Relaxed structures from a DFT study of Ir(C2H5)(CO)3 adsorbed on Al/Ir-terminated IrAl(110)

They can include metastable forms and reference structures, such as a clean host or a free molecule. Learned potentials proposed many of the starting structures, and made any amorphous part.

A slab (Al32C5H5Ir33O3), relaxed in rev-vdW-DF2 with the first 32 atoms held:
78
Lattice="10.4141 0 0 -3.4714 9.8185 0 0 0 25" pbc="T T F"
Ir 0.868 1.227 6
Al 3.471 1.227 6
Ir 6.075 1.227 6
Al 8.678 1.227 6
Al 0 3.682 6
Ir 2.603 3.682 6
Al 5.207 3.682 6
Ir 7.81 3.682 6
Ir -0.868 6.136 6
Al 1.736 6.136 6
Ir 4.339 6.136 6
Al 6.943 6.136 6
Al -1.736 8.591 6
Ir 0.868 8.591 6
Al 3.471 8.591 6
Ir 6.075 8.591 6
Al 0 0 8.126
Ir 2.603 0 8.126
Al 5.207 0 8.126
Ir 7.81 0 8.126
Ir -0.868 2.455 8.126
Al 1.736 2.455 8.126
Ir 4.339 2.455 8.126
Al 6.943 2.455 8.126
Al -1.736 4.909 8.126
Ir 0.868 4.909 8.126
Al 3.471 4.909 8.126
Ir 6.075 4.909 8.126
Ir -2.603 7.364 8.126
Al 0 7.364 8.126
Ir 2.603 7.364 8.126
Al 5.207 7.364 8.126
Al 3.469 1.235 10.241
Ir 6.114 1.192 10.235
Ir 0.82 1.259 10.238
Ir 2.593 3.688 10.193
Ir 7.85 3.661 10.226
Ir -0.866 6.136 10.192
Ir 4.331 6.145 10.193
Al 6.936 6.137 10.246
Ir 0.87 8.586 10.188
Al 8.675 1.231 10.287
Al 0.007 3.7 10.308
Al 5.202 3.687 10.271
Al 1.732 6.137 10.254
Al -1.738 8.592 10.265
Al 3.456 8.575 10.303
Ir 6.021 8.632 10.256
Ir 2.638 0.027 12.247
Ir 4.311 2.449 12.261
Ir 6.069 4.944 12.265
Ir 0.895 4.963 12.289
Ir 2.564 7.316 12.287
Ir 7.801 7.324 12.255
Al 6.843 2.542 12.426
Al -3.35 9.755 12.422
Ir 7.742 0.035 12.53
Al 1.742 2.497 12.465
Ir 9.473 2.485 12.481
Al -1.729 4.952 12.491
Al 5.174 7.337 12.475
Al 1.674 9.792 12.457
Al 3.49 4.895 12.575
Al -0.03 7.386 12.558
C 7.312 0.211 14.378
C 9.233 2.618 14.442
Ir 9.622 0.526 14.593
H 7.564 7.403 15.077
O 6.687 0.275 15.369
O 8.985 3.318 15.363
H 5.099 8.023 15.383
C 0.747 0.911 15.564
C 5.914 8.623 15.823
C 7.146 7.756 16.036
O 1.7 1.182 16.156
H 6.88 6.857 16.621
H -2.467 8.28 16.576
H 5.534 9.022 16.779

A slab (Al32C5H5Ir33O3), relaxed in rev-vdW-DF2 with the first 32 atoms held:
78
Lattice="10.4141 0 0 -3.4714 9.8185 0 0 0 25" pbc="T T F"
Ir 0.868 1.227 6
Al 3.471 1.227 6
Ir 6.075 1.227 6
Al 8.678 1.227 6
Al 0 3.682 6
Ir 2.603 3.682 6
Al 5.207 3.682 6
Ir 7.81 3.682 6
Ir -0.868 6.136 6
Al 1.736 6.136 6
Ir 4.339 6.136 6
Al 6.943 6.136 6
Al -1.736 8.591 6
Ir 0.868 8.591 6
Al 3.471 8.591 6
Ir 6.075 8.591 6
Al 0 0 8.126
Ir 2.603 0 8.126
Al 5.207 0 8.126
Ir 7.81 0 8.126
Ir -0.868 2.455 8.126
Al 1.736 2.455 8.126
Ir 4.339 2.455 8.126
Al 6.943 2.455 8.126
Al -1.736 4.909 8.126
Ir 0.868 4.909 8.126
Al 3.471 4.909 8.126
Ir 6.075 4.909 8.126
Ir -2.603 7.364 8.126
Al 0 7.364 8.126
Ir 2.603 7.364 8.126
Al 5.207 7.364 8.126
Ir 0.859 1.235 10.193
Al 3.463 1.227 10.241
Ir 6.08 1.227 10.187
Ir 2.557 3.717 10.238
Ir 7.812 3.68 10.192
Ir -0.834 6.106 10.227
Al 6.941 6.143 10.245
Ir 0.914 8.566 10.235
Ir 6.064 8.596 10.193
Al 8.677 1.23 10.254
Al -0.014 3.67 10.308
Al 5.206 3.683 10.265
Al 1.732 6.138 10.287
Ir 4.283 6.173 10.256
Al -1.742 8.594 10.272
Al 3.482 8.611 10.303
Ir 4.325 2.412 12.246
Ir 2.6 0.028 12.261
Ir 7.842 0.053 12.287
Ir 9.505 2.41 12.289
Ir 6.11 4.931 12.255
Ir 7.776 7.357 12.264
Al 3.573 4.815 12.421
Al -0.116 7.428 12.427
Al 5.212 0.066 12.457
Al 1.699 2.434 12.465
Al 8.642 4.888 12.491
Ir 0.816 4.968 12.482
Ir 2.547 7.417 12.529
Al 5.221 7.404 12.474
Al 6.912 2.475 12.557
Al -3.452 9.805 12.575
C 0.615 5.148 14.444
C 2.239 7.761 14.379
Ir 2.717 5.484 14.591
H 5.957 5.116 15.075
O -0.125 5.145 15.366
H 4.562 7.248 15.365
O 1.97 8.331 15.369
C 2.872 3.905 15.564
C 4.266 6.285 15.815
C 5.492 5.409 16.033
O 2.937 2.919 16.159
H 5.263 4.488 16.588
H 6.256 5.963 16.604
H 3.766 6.52 16.77

A slab (Al32C5H5Ir33O3), relaxed in rev-vdW-DF2 with the first 32 atoms held:
78
Lattice="10.4141 0 0 -3.4714 9.8185 0 0 0 25" pbc="T T F"
Ir 0.868 1.227 6
Al 3.471 1.227 6
Ir 6.075 1.227 6
Al 8.678 1.227 6
Al 0 3.682 6
Ir 2.603 3.682 6
Al 5.207 3.682 6
Ir 7.81 3.682 6
Ir -0.868 6.136 6
Al 1.736 6.136 6
Ir 4.339 6.136 6
Al 6.943 6.136 6
Al -1.736 8.591 6
Ir 0.868 8.591 6
Al 3.471 8.591 6
Ir 6.075 8.591 6
Al 0 0 8.126
Ir 2.603 0 8.126
Al 5.207 0 8.126
Ir 7.81 0 8.126
Ir -0.868 2.455 8.126
Al 1.736 2.455 8.126
Ir 4.339 2.455 8.126
Al 6.943 2.455 8.126
Al -1.736 4.909 8.126
Ir 0.868 4.909 8.126
Al 3.471 4.909 8.126
Ir 6.075 4.909 8.126
Ir -2.603 7.364 8.126
Al 0 7.364 8.126
Ir 2.603 7.364 8.126
Al 5.207 7.364 8.126
Ir 0.913 1.202 10.235
Ir 6.064 1.232 10.194
Al -0.009 3.682 10.241
Ir 2.609 3.683 10.187
Ir 7.801 3.689 10.193
Ir 4.341 6.134 10.192
Ir -0.914 6.171 10.238
Al 3.469 8.597 10.245
Ir 6.108 8.56 10.227
Al 3.482 1.248 10.302
Al 8.672 1.229 10.273
Al 5.205 3.685 10.254
Al 1.736 6.139 10.265
Al 6.929 6.124 10.308
Al -1.741 8.592 10.287
Ir 0.811 8.63 10.255
Ir 0.853 4.869 12.246
Ir -0.87 2.484 12.261
Ir 4.371 2.508 12.287
Ir 6.033 4.865 12.289
Ir 2.638 7.389 12.253
Ir 4.303 9.808 12.266
Al 10.296 0.062 12.426
Al 0.104 7.275 12.418
Al 5.221 0.038 12.481
Ir 2.547 0.054 12.528
Al 1.741 2.523 12.453
Al 8.641 4.889 12.465
Al 5.169 7.341 12.499
Ir 7.76 7.421 12.482
Al 6.963 2.44 12.572
Al 3.44 4.934 12.558
C 2.232 0.411 14.371
C 7.573 7.59 14.452
Ir -0.758 7.938 14.591
O 1.951 0.979 15.359
O 6.831 7.577 15.374
H 1.066 9.718 15.414
C -0.525 6.367 15.558
H 1.643 8.071 15.742
C 0.776 8.742 15.838
O -0.366 5.391 16.153
C 0.353 8.895 17.293
H -0.54 9.526 17.398
H 0.141 7.925 17.767
H 1.163 9.373 17.868

A slab (Al32C5H5Ir33O3), relaxed in rev-vdW-DF2 with the first 32 atoms held:
78
Lattice="10.4141 0 0 -3.4714 9.8185 0 0 0 25" pbc="T T F"
Ir 0.868 1.227 6
Al 3.471 1.227 6
Ir 6.075 1.227 6
Al 8.678 1.227 6
Al 0 3.682 6
Ir 2.603 3.682 6
Al 5.207 3.682 6
Ir 7.81 3.682 6
Ir -0.868 6.136 6
Al 1.736 6.136 6
Ir 4.339 6.136 6
Al 6.943 6.136 6
Al -1.736 8.591 6
Ir 0.868 8.591 6
Al 3.471 8.591 6
Ir 6.075 8.591 6
Al 0 0 8.126
Ir 2.603 0 8.126
Al 5.207 0 8.126
Ir 7.81 0 8.126
Ir -0.868 2.455 8.126
Al 1.736 2.455 8.126
Ir 4.339 2.455 8.126
Al 6.943 2.455 8.126
Al -1.736 4.909 8.126
Ir 0.868 4.909 8.126
Al 3.471 4.909 8.126
Ir 6.075 4.909 8.126
Ir -2.603 7.364 8.126
Al 0 7.364 8.126
Ir 2.603 7.364 8.126
Al 5.207 7.364 8.126
Ir 0.901 1.196 10.227
Al 8.676 1.233 10.245
Ir 2.649 3.656 10.235
Ir 7.8 3.686 10.194
Ir -0.877 6.144 10.193
Al 1.727 6.136 10.241
Ir 4.345 6.137 10.187
Ir 0.822 8.625 10.238
Ir 6.077 8.589 10.191
Al 3.466 1.228 10.288
Ir 6.018 1.266 10.255
Al -0.007 3.684 10.273
Al 5.218 3.702 10.302
Al 6.941 6.139 10.254
Al -1.75 8.579 10.308
Al 3.471 8.594 10.265
Ir 2.589 7.323 12.245
Ir 7.845 0.025 12.253
Ir 9.51 2.444 12.266
Ir 0.866 4.938 12.261
Ir 6.106 4.963 12.287
Ir 7.769 7.319 12.289
Al 1.618 2.516 12.426
Al 1.84 9.729 12.419
Ir 2.553 0.056 12.482
Ir 4.284 2.507 12.53
Al 6.957 2.493 12.482
Al 3.477 4.978 12.452
Al -0.037 7.343 12.465
Al 6.904 9.796 12.499
Al -1.715 4.894 12.572
Al 5.176 7.389 12.558
C 3.967 2.869 14.369
C 2.364 0.226 14.452
Ir 4.446 0.568 14.592
O 1.621 0.215 15.373
H 6.262 2.348 15.431
O 3.689 3.435 15.359
C 1.204 8.814 15.556
H 6.841 0.701 15.757
C 5.972 1.37 15.849
O 1.36 7.835 16.147
C 5.535 1.513 17.301
H 4.637 2.138 17.401
H 5.324 0.54 17.767
H 6.337 1.993 17.888

A slab (Al32C5H5Ir33O3), relaxed in rev-vdW-DF2 with the first 32 atoms held:
78
Lattice="10.4141 0 0 -3.4714 9.8185 0 0 0 25" pbc="T T F"
Ir 0.868 1.227 6
Al 3.471 1.227 6
Ir 6.075 1.227 6
Al 8.678 1.227 6
Al 0 3.682 6
Ir 2.603 3.682 6
Al 5.207 3.682 6
Ir 7.81 3.682 6
Ir -0.868 6.136 6
Al 1.736 6.136 6
Ir 4.339 6.136 6
Al 6.943 6.136 6
Al -1.736 8.591 6
Ir 0.868 8.591 6
Al 3.471 8.591 6
Ir 6.075 8.591 6
Al 0 0 8.126
Ir 2.603 0 8.126
Al 5.207 0 8.126
Ir 7.81 0 8.126
Ir -0.868 2.455 8.126
Al 1.736 2.455 8.126
Ir 4.339 2.455 8.126
Al 6.943 2.455 8.126
Al -1.736 4.909 8.126
Ir 0.868 4.909 8.126
Al 3.471 4.909 8.126
Ir 6.075 4.909 8.126
Ir -2.603 7.364 8.126
Al 0 7.364 8.126
Ir 2.603 7.364 8.126
Al 5.207 7.364 8.126
Ir 0.934 1.183 10.247
Ir 6.083 1.238 10.194
Ir 2.603 3.684 10.202
Ir 7.81 3.681 10.192
Ir -0.88 6.119 10.189
Ir 4.275 6.184 10.247
Ir 0.867 8.59 10.236
Ir 6.077 8.591 10.202
Al 3.494 1.236 10.294
Al 8.702 1.237 10.252
Al 0 3.657 10.257
Al 5.208 3.708 10.252
Al 1.715 6.13 10.296
Al 6.919 6.128 10.257
Al -1.735 8.57 10.295
Al 3.472 8.615 10.294
Ir 7.874 0.054 12.268
Ir -0.855 2.442 12.272
Ir 4.369 2.533 12.268
Ir 0.845 4.836 12.274
Ir 6.058 4.918 12.272
Ir 7.748 7.318 12.274
Al 5.303 0.137 12.395
Al -0.104 7.218 12.354
Ir 2.633 0 12.474
Al 1.744 2.447 12.515
Al 3.461 4.925 12.514
Ir 2.594 7.393 12.475
Al 5.197 7.369 12.515
Al -3.454 9.814 12.513
Al 6.976 2.503 12.561
Al 8.638 4.853 12.556
Ir 0.799 8.495 14.368
C 2.657 0.044 14.499
C 2.632 7.441 14.5
O 2.12 0.568 15.412
H 4.866 1.081 15.434
O 3.31 7.12 15.412
H 6.325 0.04 15.461
C 5.265 0.105 15.741
C 0.075 7.462 15.765
O -0.393 6.794 16.58
C 1.569 9.649 17.206
H 1.969 8.67 17.508
H 0.505 9.706 17.478
H 5.57 0.596 17.802
